Relaxed surfaces of Mg2Rh5ZnB2 (P4/mbm)

Miller indices refer to the conventional cell with roughly a = 9.3 Å, c = 2.9 Å. A slab's termination, or an adsorbate's site, needn't be the most stable one. Unless it was free, the lattice is the bulk crystal's, which may come from another functional.

A (110) slab (8 B, 8 Mg, 20 Rh and 4 Zn atoms), relaxed in r2SCAN:
40
Lattice="2.9068 0 0 0 13.1936 0 0 0 27.5336" pbc="T T F"
Zn 0 13.121 7.256
Rh 1.453 11.25 8.216
Mg 0 3.337 8.279
Rh 1.453 8.343 8.349
B 0 9.775 8.573
Rh 1.453 0.993 9.02
Rh 1.453 5.729 9.068
B 0 5.046 10.407
B 0 1.65 10.451
Rh 1.453 3.323 10.484
Rh 1.453 9.882 10.515
Mg 0 12.214 10.478
Mg 0 7.588 10.606
Rh 1.453 0.976 11.853
Rh 1.453 5.618 11.894
B 0 9.916 12.108
Mg 0 3.319 12.794
Rh 1.453 11.317 12.819
Rh 1.453 8.521 12.862
Zn 0 0.016 13.76
Zn 0 6.613 13.773
Rh 1.453 1.924 14.672
Rh 1.453 4.721 14.714
Mg 0 9.916 14.739
B 0 3.319 15.425
Rh 1.453 12.215 15.639
Rh 1.453 7.573 15.681
Mg 0 0.991 16.928
Rh 1.453 3.285 17.019
Rh 1.453 9.92 17.049
Mg 0 5.617 17.056
B 0 8.247 17.082
B 0 11.643 17.126
Rh 1.453 7.59 18.514
Rh 1.453 12.326 18.465
B 0 3.178 18.961
Rh 1.453 1.747 19.185
Rh 1.453 4.654 19.317
Mg 0 9.934 19.254
Zn 0 6.525 20.278

A (110) slab (8 B, 8 Mg, 20 Rh and 4 Zn atoms), relaxed in r2SCAN with the first 14 atoms held:
40
Lattice="2.9068 0 0 0 13.1936 0 0 0 26.5759" pbc="T T F"
Rh 1.453 7.555 11.872
Rh 1.453 12.236 11.872
B 0 3.298 12.148
Rh 1.453 1.894 12.809
Rh 1.453 4.702 12.809
Mg 0 9.895 12.792
Zn 0 0 13.767
Zn 0 6.597 13.767
Mg 0 3.298 14.741
Rh 1.453 8.491 14.725
Rh 1.453 11.299 14.725
B 0 9.895 15.386
Rh 1.453 0.958 15.661
Rh 1.453 5.639 15.661
Zn 0 0.012 7.212
Zn 0 6.585 7.212
Rh 1.453 1.853 8.223
Rh 1.453 4.744 8.223
Mg 0 9.895 8.274
B 0 3.298 8.638
Rh 1.453 7.58 9.029
Rh 1.453 12.21 9.029
Mg 0 0.985 10.487
Rh 1.453 3.298 10.498
Mg 0 5.612 10.487
B 0 8.218 10.465
Rh 1.453 9.895 10.501
B 0 11.573 10.465
Mg 0 7.594 16.99
Rh 1.453 9.895 17.019
Mg 0 12.197 16.99
B 0 1.584 17.129
Rh 1.453 3.298 17.055
B 0 5.013 17.129
Rh 1.453 0.872 18.467
Rh 1.453 5.725 18.467
B 0 9.895 18.933
Mg 0 3.298 19.245
Rh 1.453 8.427 19.213
Rh 1.453 11.364 19.213

A (210) slab (12 B, 12 Mg, 30 Rh and 6 Zn atoms), relaxed in r2SCAN with the first 26 atoms held:
60
Lattice="2.9068 0 0 0 20.861 0 0 0 27.0938" pbc="T T F"
Mg 0 13.251 11.342
Rh 1.453 1.777 11.447
Rh 1.453 6.258 11.461
Rh 1.453 10.74 11.475
Zn 0 16.689 11.461
Mg 0 20.126 11.579
Mg 0 8.463 12.196
B 0 10.923 13.016
Rh 1.453 15.181 12.955
Rh 1.453 18.183 12.968
B 0 5.727 13.054
Rh 1.453 4.186 13.237
Zn 0 2.086 13.547
Rh 1.453 12.517 13.547
Rh 1.453 20.847 13.856
B 0 19.306 14.04
Rh 1.453 6.85 14.125
Rh 1.453 9.852 14.139
B 0 14.11 14.078
Mg 0 16.57 14.898
Mg 0 4.907 15.514
Rh 1.453 2.396 15.647
Zn 0 8.344 15.633
Rh 1.453 14.293 15.619
Rh 1.453 18.775 15.633
Mg 0 11.782 15.752
Mg 0 0.761 7.304
Zn 0 4.166 7.32
Rh 1.453 19.117 7.334
Rh 1.453 14.59 7.366
Mg 0 16.734 8.175
Rh 1.453 2.669 8.754
B 0 14.056 8.787
B 0 19.231 8.829
Rh 1.453 5.595 8.857
Rh 1.453 12.524 9.2
Zn 0 10.416 9.304
Rh 1.453 20.858 9.4
B 0 6.839 9.692
Rh 1.453 8.341 9.772
B 0 1.586 9.906
Rh 1.453 15.176 9.993
Rh 1.453 18.214 10.009
Mg 0 4.061 10.756
Mg 0 0.106 16.265
Rh 1.453 6.787 17.093
B 0 2.466 17.225
Rh 1.453 9.773 17.345
Rh 1.453 16.737 17.344
B 0 18.258 17.469
Rh 1.453 4.119 17.691
Zn 0 14.647 17.795
Rh 1.453 12.478 17.914
B 0 11.038 18.038
B 0 5.702 18.241
Rh 1.453 19.531 18.174
Rh 1.453 1.378 18.276
Mg 0 8.153 18.933
Rh 1.453 5.887 19.75
Mg 0 3.297 19.755

A (310) slab (16 B, 16 Mg, 40 Rh and 8 Zn atoms), relaxed in r2SCAN with the first 33 atoms held:
80
Lattice="2.9068 0 0 0 29.5019 0 0 0 26.8918" pbc="T T F"
Mg 0 24.205 11.16
Zn 0 2.95 11.595
B 0 14.027 11.568
Rh 1.453 15.578 11.605
Zn 0 17.701 11.595
Rh 1.453 19.824 11.586
B 0 21.375 11.622
Mg 0 11.197 12.031
Mg 0 6.336 12.199
B 0 26.525 12.319
Rh 1.453 8.841 12.423
Rh 1.453 22.335 12.842
Rh 1.453 1.246 12.861
Rh 1.453 13.276 13.07
Rh 1.453 28.027 13.07
Rh 1.453 4.216 13.299
Rh 1.453 25.305 13.279
Rh 1.453 17.711 13.718
B 0 0.027 13.821
Mg 0 20.216 13.942
Mg 0 15.354 14.11
B 0 5.176 14.519
Zn 0 8.851 14.545
Rh 1.453 10.973 14.536
Zn 0 23.602 14.545
Rh 1.453 6.728 14.555
B 0 12.525 14.572
Mg 0 2.347 14.981
Mg 0 26.987 15.149
B 0 17.674 15.27
Rh 1.453 29.493 15.373
Rh 1.453 13.485 15.792
Rh 1.453 21.898 15.812
Rh 1.453 1.451 7.249
Rh 1.453 21.862 7.534
Rh 1.453 5.948 7.851
Mg 0 8.425 8.168
Mg 0 3.464 8.348
B 0 22.942 8.513
B 0 0.724 8.582
Zn 0 26.557 8.567
Zn 0 11.812 8.667
Rh 1.453 24.44 8.781
Rh 1.453 28.655 8.79
Mg 0 19.971 9.131
B 0 5.844 9.347
Mg 0 15.322 9.342
Rh 1.453 17.649 9.524
Rh 1.453 1.668 9.931
Rh 1.453 10.119 9.877
Rh 1.453 7.379 10.141
Rh 1.453 22.103 10.15
Rh 1.453 13.088 10.314
Rh 1.453 4.673 10.372
Rh 1.453 26.565 10.761
B 0 8.875 10.868
Mg 0 29.085 11.027
Rh 1.453 4.421 15.982
Rh 1.453 19.177 15.991
Rh 1.453 16.439 16.254
Rh 1.453 24.776 16.449
Rh 1.453 8.834 16.679
Mg 0 11.206 16.816
B 0 20.671 16.786
Mg 0 6.479 16.941
B 0 25.928 17.31
Rh 1.453 2.133 17.384
Rh 1.453 27.371 17.39
Zn 0 0.016 17.583
Zn 0 14.839 17.606
B 0 3.602 17.725
Mg 0 22.977 17.832
Mg 0 18.105 17.955
B 0 8.677 18.264
Rh 1.453 20.604 18.302
Rh 1.453 12.884 18.524
Rh 1.453 4.741 18.61
Rh 1.453 7.43 19.024
Rh 1.453 10.186 19.106
B 0 11.673 19.201

A (100) slab (8 B, 8 Mg, 20 Rh and 4 Zn atoms), relaxed in r2SCAN:
40
Lattice="2.9068 0 0 0 9.3293 0 0 0 33.6297" pbc="T T F"
Rh 1.453 0.51 7.312
Mg 0 7.679 8.35
B 0 1.306 8.531
Rh 1.453 2.598 9.318
Zn 0 4.703 9.655
Rh 1.453 9.299 9.89
Rh 1.453 6.633 10.489
B 0 8.15 11.012
Mg 0 1.605 11.517
Rh 1.453 4.022 11.786
Rh 1.453 8.638 12.502
Mg 0 6.306 12.851
B 0 3.515 13.243
Rh 1.453 2.052 13.817
Zn 0 0.03 14.49
Rh 1.453 4.681 14.467
Rh 1.453 7.329 15.145
B 0 5.872 15.662
Mg 0 3.033 16.122
Rh 1.453 0.669 16.511
Rh 1.453 5.334 17.119
Mg 0 7.697 17.507
B 0 1.207 17.967
Rh 1.453 2.664 18.484
Zn 0 4.695 19.139
Rh 1.453 0.016 19.163
Rh 1.453 6.717 19.813
B 0 8.179 20.386
Mg 0 1.642 20.778
Rh 1.453 3.973 21.128
Rh 1.453 8.687 21.843
Mg 0 6.27 22.113
B 0 3.486 22.617
Rh 1.453 1.968 23.141
Rh 1.453 4.634 23.739
Zn 0 0.038 23.975
Rh 1.453 7.263 24.311
B 0 5.971 25.098
Mg 0 3.014 25.28
Rh 1.453 5.175 26.317
